Relaxed structures: P63/mmc InGaO3(11-20) on Pnnm FeAs2(101)

1 cell of InGaO3(11-20) on 2 of FeAs2(101), with [1-100] along [010]; the film is strained by +3.5% and −0.7% in the plane and −1.1% along its normal. The learned potential PET-MAD placed the film on the substrate, for up to three pairs of terminations. DFT then relaxed up to 6 Å on each side of the interface, with the rest of the substrate held and the rest of the film rigid, and the same atoms of each slab alone.

The interface (72 As, 36 Fe, 22 Ga, 22 In and 66 O atoms), relaxed in r2SCAN+rVV10:
218
Lattice="5.9521 0 0 0 11.9447 0 0 0 53.76" pbc="T T F"
As 0.867 1.219 7.334
As 2.109 4.206 7.328
As 0.867 7.192 7.334
As 2.109 10.178 7.328
Fe 2.918 2.101 7.758
Fe 0.061 5.087 7.756
Fe 2.918 8.074 7.758
Fe 0.061 11.059 7.756
As 5.118 2.955 7.904
As 3.812 5.944 7.904
As 5.118 8.928 7.904
As 3.812 11.916 7.904
As 2.159 2.828 9.771
As 0.819 5.809 9.772
As 2.159 8.8 9.771
As 0.819 11.782 9.772
Fe 2.988 0.652 10.204
Fe 5.941 3.637 10.206
Fe 2.988 6.624 10.204
Fe 5.941 9.609 10.206
As 5.124 1.507 10.609
As 3.806 4.496 10.61
As 5.124 7.479 10.609
As 3.806 10.468 10.61
As 2.158 1.445 12.246
As 0.818 4.431 12.246
As 2.158 7.417 12.246
As 0.818 10.403 12.246
Fe 0 2.266 12.695
Fe 2.976 5.252 12.695
Fe 0 8.238 12.695
Fe 2.976 11.224 12.695
As 5.134 0.1 13.144
As 3.794 3.087 13.144
As 5.134 6.073 13.144
As 3.794 9.059 13.144
As 2.158 0.072 14.759
As 0.818 3.058 14.759
As 2.158 6.044 14.759
As 0.818 9.03 14.759
Fe 0 0.893 15.208
Fe 2.976 3.879 15.208
Fe 0 6.865 15.208
Fe 2.976 9.851 15.208
As 3.794 1.714 15.656
As 5.134 4.7 15.656
As 3.794 7.686 15.656
As 5.134 10.672 15.656
As 0.818 1.685 17.272
As 2.158 4.671 17.272
As 0.818 7.657 17.272
As 2.158 10.643 17.272
Fe 2.976 2.506 17.721
Fe 0 5.492 17.721
Fe 2.976 8.478 17.721
Fe 0 11.464 17.721
As 3.794 0.341 18.169
As 5.134 3.327 18.169
As 3.794 6.313 18.169
As 5.134 9.299 18.169
As 0.818 0.312 19.785
As 2.158 3.298 19.785
As 0.818 6.284 19.785
As 2.158 9.27 19.785
Fe 2.976 1.133 20.234
Fe 0 4.119 20.234
Fe 2.976 7.105 20.234
Fe 0 10.091 20.234
As 5.134 1.954 20.682
As 3.794 4.94 20.682
As 5.134 7.926 20.682
As 3.794 10.912 20.682
As 2.158 1.925 22.298
As 0.818 4.911 22.298
As 2.158 7.897 22.298
As 0.818 10.884 22.298
Fe 0 2.746 22.747
Fe 2.976 5.732 22.747
Fe 0 8.718 22.747
Fe 2.976 11.705 22.747
As 5.134 0.581 23.195
As 3.794 3.567 23.195
As 5.134 6.553 23.195
As 3.794 9.539 23.195
As 2.17 0.547 24.813
As 0.795 3.538 24.83
As 2.144 6.517 24.804
As 0.823 9.494 24.829
Fe 2.992 10.351 25.241
Fe 0.017 1.366 25.302
Fe 2.944 4.384 25.255
Fe 5.95 7.338 25.253
As 3.807 2.193 25.647
As 3.794 8.158 25.626
As 5.087 5.219 25.685
As 5.151 11.172 25.722
As 2.179 11.061 27.311
As 0.938 2.033 27.44
As 2.066 5.051 27.409
As 0.847 8.037 27.401
Fe 3.066 2.978 27.63
Fe 2.976 8.929 27.598
Fe 5.832 5.959 27.839
Fe 0.021 11.801 27.918
As 5.155 3.721 28.046
As 3.587 6.814 28.168
As 5.083 9.603 28.152
As 3.781 0.843 28.303
O 5.577 4.729 29.512
O 0.807 11.05 29.828
In 2.741 9.826 29.94
O 2.961 0.714 30.037
In 2.81 3.698 29.995
Ga 5.396 7.024 29.966
O 5.225 8.919 29.951
Ga 0.958 0.901 30.111
O 3.477 6.636 30.174
O 1.048 2.643 30.445
O 4.046 2.822 31.568
In 5.949 3.966 31.623
O 2.046 4.867 31.625
O 0.156 6.647 31.637
Ga 2.146 6.799 31.588
O 1.894 8.736 31.562
In 5.903 10.068 31.613
O 3.839 10.779 31.592
Ga 3.946 0.833 31.654
O 5.819 0.629 31.769
Ga 5.017 6.83 33.243
O 5.013 8.773 33.186
In 2.982 9.697 33.239
Ga 0.984 0.861 33.298
O 2.932 0.909 33.261
O 0.989 2.8 33.279
In 2.979 3.764 33.251
O 4.923 4.881 33.258
O 3.066 6.89 33.27
O 1.081 10.831 33.286
Ga 3.959 0.831 34.89
O 5.916 0.83 34.89
O 3.99 2.791 34.891
In 0.013 3.817 34.89
O 1.987 4.843 34.89
O 0.059 6.802 34.889
Ga 2.017 6.803 34.889
O 1.986 8.763 34.891
In 0.011 9.789 34.89
O 3.99 10.816 34.89
Ga 0.983 0.831 36.532
O 2.94 0.83 36.532
O 1.014 2.791 36.533
In 2.989 3.817 36.533
O 4.963 4.843 36.533
O 3.036 6.802 36.532
Ga 4.993 6.803 36.532
O 4.962 8.763 36.533
In 2.987 9.789 36.533
O 1.014 10.816 36.532
Ga 3.959 0.831 38.175
O 5.916 0.83 38.175
O 3.99 2.791 38.176
In 0.013 3.817 38.176
O 1.987 4.843 38.175
O 0.059 6.802 38.175
Ga 2.017 6.803 38.175
O 1.986 8.763 38.176
In 0.011 9.789 38.176
O 3.99 10.816 38.175
Ga 0.983 0.831 39.818
O 2.94 0.83 39.818
O 1.014 2.791 39.819
In 2.989 3.817 39.819
O 4.963 4.843 39.818
O 3.036 6.802 39.818
Ga 4.993 6.803 39.818
O 4.962 8.763 39.819
In 2.987 9.789 39.819
O 1.014 10.816 39.818
Ga 3.959 0.831 41.461
O 5.916 0.83 41.461
O 3.99 2.791 41.462
In 0.013 3.817 41.462
O 1.987 4.843 41.461
O 0.059 6.802 41.461
Ga 2.017 6.803 41.461
O 1.986 8.763 41.462
In 0.011 9.789 41.462
O 3.99 10.816 41.461
Ga 1.026 0.841 43.062
O 2.989 0.76 43.12
O 1.055 2.786 43.13
In 3.007 3.874 43.075
O 4.974 4.864 43.073
O 2.987 6.73 43.12
Ga 4.951 6.813 43.062
O 4.921 8.757 43.131
In 2.969 9.846 43.075
O 1.002 10.835 43.074
O 4.158 2.771 44.553
O 1.82 8.742 44.553
O 0.068 0.712 44.735
Ga 4.094 0.803 44.728
O 5.908 6.682 44.736
Ga 1.883 6.775 44.729
O 1.971 4.808 44.818
O 4.006 10.781 44.817
In 0.014 3.882 44.857
In 0.009 9.851 44.856
Ga 1.357 0.789 46.15
In 3.006 3.455 46.222
Ga 4.621 6.763 46.151
In 2.97 9.427 46.221
O 3.177 1.164 46.319
O 2.801 7.136 46.321
O 1.04 2.667 46.44
O 4.626 4.873 46.381
O 4.936 8.64 46.438
O 1.351 10.844 46.382

The strained slab of P63/mmc InGaO3(11-20) alone (22 Ga, 22 In and 66 O atoms), relaxed in r2SCAN+rVV10:
110
Lattice="5.9521 0 0 0 11.9447 0 0 0 30.24" pbc="T T F"
O 1.062 2.662 6.877
O 4.647 4.874 6.909
O 4.951 8.635 6.877
O 1.366 10.847 6.91
O 3.191 1.156 6.982
O 2.821 7.127 6.981
Ga 1.375 0.789 7.148
In 3.026 3.459 7.081
Ga 4.637 6.761 7.148
In 2.987 9.431 7.082
In 0.034 3.891 8.444
In 0.026 9.863 8.445
O 1.998 4.808 8.481
O 4.014 10.781 8.481
O 0.083 0.692 8.559
Ga 4.111 0.801 8.568
O 5.929 6.664 8.558
Ga 1.901 6.774 8.567
O 4.178 2.767 8.738
O 1.834 8.739 8.739
Ga 1.042 0.836 10.233
O 3.007 0.761 10.177
O 1.069 2.775 10.163
In 3.024 3.864 10.223
O 4.988 4.863 10.227
O 3.005 6.733 10.176
Ga 4.97 6.808 10.232
O 4.943 8.747 10.163
In 2.989 9.836 10.223
O 1.024 10.835 10.227
Ga 3.977 0.825 11.835
O 5.934 0.825 11.835
O 4.008 2.785 11.836
In 0.031 3.812 11.835
O 2.005 4.838 11.835
O 0.078 6.797 11.835
Ga 2.035 6.798 11.835
O 2.004 8.758 11.836
In 0.029 9.784 11.835
O 4.008 10.81 11.835
Ga 1.001 0.825 13.478
O 2.958 0.825 13.478
O 1.032 2.785 13.479
In 3.007 3.812 13.478
O 4.981 4.838 13.478
O 3.054 6.797 13.478
Ga 5.011 6.798 13.478
O 4.98 8.758 13.479
In 3.005 9.784 13.478
O 1.032 10.81 13.478
Ga 3.977 0.825 15.121
O 5.934 0.825 15.121
O 4.008 2.785 15.121
In 0.031 3.812 15.121
O 2.005 4.838 15.121
O 0.078 6.797 15.12
Ga 2.035 6.798 15.12
O 2.004 8.758 15.122
In 0.029 9.784 15.121
O 4.008 10.81 15.121
Ga 1.001 0.825 16.763
O 2.958 0.825 16.763
O 1.032 2.785 16.764
In 3.007 3.812 16.764
O 4.981 4.838 16.764
O 3.054 6.797 16.763
Ga 5.011 6.798 16.763
O 4.98 8.758 16.764
In 3.005 9.784 16.764
O 1.032 10.81 16.764
Ga 3.977 0.825 18.406
O 5.934 0.825 18.406
O 4.008 2.785 18.407
In 0.031 3.812 18.407
O 2.005 4.838 18.406
O 0.078 6.797 18.406
Ga 2.035 6.798 18.406
O 2.004 8.758 18.407
In 0.029 9.784 18.407
O 4.008 10.81 18.406
Ga 1.044 0.835 20.007
In 3.025 3.869 20.021
O 4.992 4.858 20.019
Ga 4.969 6.807 20.007
In 2.987 9.841 20.02
O 1.02 10.83 20.019
O 3.007 0.755 20.065
O 1.073 2.781 20.076
O 3.006 6.725 20.065
O 4.939 8.752 20.076
O 4.176 2.766 21.498
O 1.838 8.737 21.498
O 0.086 0.706 21.68
Ga 4.112 0.797 21.674
O 5.927 6.677 21.681
Ga 1.901 6.769 21.674
In 0.033 3.877 21.802
O 1.989 4.803 21.763
In 0.027 9.846 21.802
O 4.024 10.776 21.762
Ga 1.375 0.784 23.095
Ga 4.639 6.757 23.096
In 3.024 3.449 23.167
In 2.988 9.422 23.167
O 3.195 1.159 23.264
O 4.644 4.868 23.327
O 2.819 7.131 23.266
O 1.369 10.839 23.327
O 1.058 2.661 23.385
O 4.954 8.635 23.383
